Relaxed crystal structures

P4N3Cl11 (R3), relaxed in r2SCAN+D4:
{"group": "R3", "cell": {"a": 10.64, "c": 14.254}, "sites": [["P", "3a", 0, 0, 0], ["P", "9b", 0.3113, 0.121, -0.0178], ["N", "9b", 0.1612, 0.1062, 0.9641], ["Cl", "3a", 0, 0, 0.1422], ["Cl", "3a", 0, 0, 0.3768], ["Cl", "9b", 0.4088, 0.2344, 0.0982], ["Cl", "9b", 0.3155, 0.9371, -0.0037], ["Cl", "9b", 0.4452, 0.2288, 0.8781]]}

P5N4Cl11 (P1), relaxed in r2SCAN+D4:
{"group": "P1", "cell": {"a": 14.226, "b": 6.476, "c": 6.235, "alpha": 90.58, "beta": 61.46, "gamma": 82.94}, "sites": [["P", "1a", -0.005, 0.123, 0], ["P", "1a", 0.1728, -0.1336, 0.009], ["P", "1a", 0.3653, 0.047, -0.1152], ["P", "1a", 0.536, -0.2362, -0.1168], ["P", "1a", 0.7297, -0.128, -0.1073], ["N", "1a", 0.1108, 0.0764, -0.0047], ["N", "1a", 0.2936, -0.1307, -0.0464], ["N", "1a", 0.484, -0.0226, -0.155], ["N", "1a", 0.6564, -0.2421, -0.1703], ["Cl", "1a", -0.0762, 0.399, 0.2392], ["Cl", "1a", 0.0396, 0.2643, -0.3329], ["Cl", "1a", 0.0971, -0.2519, 0.3382], ["Cl", "1a", 0.1786, -0.3679, -0.2158], ["Cl", "1a", 0.2991, 0.2951, 0.1306], ["Cl", "1a", 0.3817, 0.1742, -0.423], ["Cl", "1a", 0.4492, -0.3288, 0.2211], ["Cl", "1a", 0.5427, -0.473, -0.3358], ["Cl", "1a", 0.6616, -0.0044, 0.2373], ["Cl", "1a", 0.7867, 0.1048, -0.3139], ["Cl", "1a", 0.8559, -0.3251, -0.1556]]}

P4N3Cl11 (P1), relaxed in r2SCAN+D4:
{"group": "P1", "cell": {"a": 13.31, "b": 8.045, "c": 6.147, "alpha": 76.33, "beta": 57.06, "gamma": 56.07}, "sites": [["P", "1a", -0.058, 0.157, 0], ["P", "1a", 0.2201, -0.1289, -0.0264], ["P", "1a", 0.3311, 0.1133, -0.1095], ["P", "1a", 0.5932, -0.1038, -0.1299], ["N", "1a", 0.0925, 0.0621, -0.0402], ["N", "1a", 0.3347, -0.0886, -0.0781], ["N", "1a", 0.4622, 0.0894, -0.1264], ["Cl", "1a", -0.0848, 0.4551, -0.0382], ["Cl", "1a", -0.0465, -0.1321, 0.0377], ["Cl", "1a", -0.2398, 0.2621, 0.358], ["Cl", "1a", -0.0968, 0.2042, -0.2947], ["Cl", "1a", 0.165, -0.2484, 0.315], ["Cl", "1a", 0.3241, -0.3625, -0.2831], ["Cl", "1a", 0.1596, 0.3295, 0.1773], ["Cl", "1a", 0.3258, 0.2374, -0.4311], ["Cl", "1a", 0.5494, -0.2709, 0.1608], ["Cl", "1a", 0.7235, -0.2883, -0.4527], ["Cl", "1a", 0.7029, -0.029, -0.0982]]}

P4N3Cl11 (P1), relaxed in r2SCAN:
{"group": "P1", "cell": {"a": 13.317, "b": 8.304, "c": 6.377, "alpha": 77.1, "beta": 56.91, "gamma": 58.81}, "sites": [["P", "1a", -0.058, 0.157, 0], ["P", "1a", 0.209, -0.1211, -0.0289], ["P", "1a", 0.3474, 0.0843, -0.1231], ["P", "1a", 0.607, -0.1393, -0.1542], ["N", "1a", 0.0898, 0.0647, -0.0393], ["N", "1a", 0.3296, -0.0946, -0.0782], ["N", "1a", 0.482, 0.0457, -0.141], ["Cl", "1a", -0.0743, 0.4364, -0.0358], ["Cl", "1a", -0.0618, -0.1123, 0.04], ["Cl", "1a", -0.2336, 0.2521, 0.3485], ["Cl", "1a", -0.0908, 0.2017, -0.2912], ["Cl", "1a", 0.1477, -0.2362, 0.3008], ["Cl", "1a", 0.2976, -0.3318, -0.2798], ["Cl", "1a", 0.1914, 0.2973, 0.1417], ["Cl", "1a", 0.3533, 0.1989, -0.4406], ["Cl", "1a", 0.5609, -0.2994, 0.1284], ["Cl", "1a", 0.7223, -0.3096, -0.4633], ["Cl", "1a", 0.7277, -0.0775, -0.1404]]}
